Relaxed point defects in BaYCaCuTeSe3 (Cmc21)

Each is one defect in a periodic cell, named by the atoms that it adds and removes. Nearby atoms may have rearranged, and its site needn't be the most stable one. Unless it was free, the lattice is the bulk crystal's, which may come from another functional.

One Te vacancy (Ba10Ca10Cu10Se30Te9Y10, net moment 0.5 μB), relaxed in r2SCAN+rVV10:
79
Lattice="-10.6333 -7.1166 0 10.6333 -7.1166 0 0 -14.2331 14.2974" pbc="T T T"
Te -6.416 -7.175 0.021
Te -2.127 -7.174 0.022
Te 2.127 -7.174 0.022
Te 6.416 -7.175 0.021
Y -8.485 -9.22 0.924
Y -4.247 -9.181 0.917
Y 0 -9.186 0.929
Y 4.247 -9.181 0.917
Y 8.485 -9.22 0.924
Se -6.395 -10.967 1.681
Se -2.114 -11.001 1.694
Se 2.114 -11.001 1.694
Se 6.395 -10.967 1.681
Se 0 -3.842 1.669
Cu 0 -16.492 3.522
Se -2.111 -15.197 3.498
Se 2.111 -15.197 3.498
Se -4.258 -8.123 3.53
Se 0 -8.131 3.544
Se 4.258 -8.123 3.53
Ba -4.257 -12.747 3.613
Ba 4.257 -12.747 3.613
Cu -6.403 -9.395 3.552
Cu -2.131 -9.418 3.562
Cu 2.131 -9.418 3.562
Cu 6.403 -9.395 3.552
Ba -2.124 -5.655 3.614
Ba 2.124 -5.655 3.614
Ba 0 -12.705 3.721
Se 0 -18.106 5.43
Se -6.386 -10.995 5.444
Se 6.386 -10.995 5.444
Se -2.141 -10.989 5.481
Se 2.141 -10.989 5.481
Ca -2.124 -16.258 6.185
Ca 2.124 -16.258 6.185
Ca -4.264 -9.142 6.218
Ca 0 -9.144 6.235
Ca 4.264 -9.142 6.218
Te -8.503 -14.18 7.168
Te -4.245 -14.178 7.17
Te 0 -14.177 7.173
Te 4.245 -14.178 7.17
Te 8.503 -14.18 7.168
Y 0 -19.291 8.039
Y -4.259 -19.291 8.054
Y 4.259 -19.291 8.054
Y -2.128 -12.171 8.084
Y 2.128 -12.171 8.084
Se -6.383 -17.498 8.845
Se -2.138 -17.501 8.811
Se 2.138 -17.501 8.811
Se 6.383 -17.498 8.845
Se 0 -10.388 8.863
Ba 0 -15.754 10.625
Se -4.247 -20.349 10.679
Se 0 -20.343 10.669
Se 4.247 -20.349 10.679
Cu -6.386 -19.073 10.709
Cu 6.386 -19.073 10.709
Cu -2.125 -19.048 10.704
Cu 2.125 -19.048 10.704
Ba -4.259 -15.719 10.746
Ba 4.259 -15.719 10.746
Se -2.121 -13.264 10.704
Se 2.121 -13.264 10.704
Cu 0 -11.978 10.731
Ba -2.124 -22.826 10.757
Ba 2.124 -22.826 10.757
Se 0 -24.626 12.631
Se -6.386 -17.477 12.61
Se 6.386 -17.477 12.61
Se -2.103 -17.43 12.596
Se 2.103 -17.43 12.596
Ca 0 -19.318 13.344
Ca -8.486 -19.31 13.357
Ca -4.248 -19.322 13.35
Ca 4.248 -19.322 13.35
Ca 8.486 -19.31 13.357
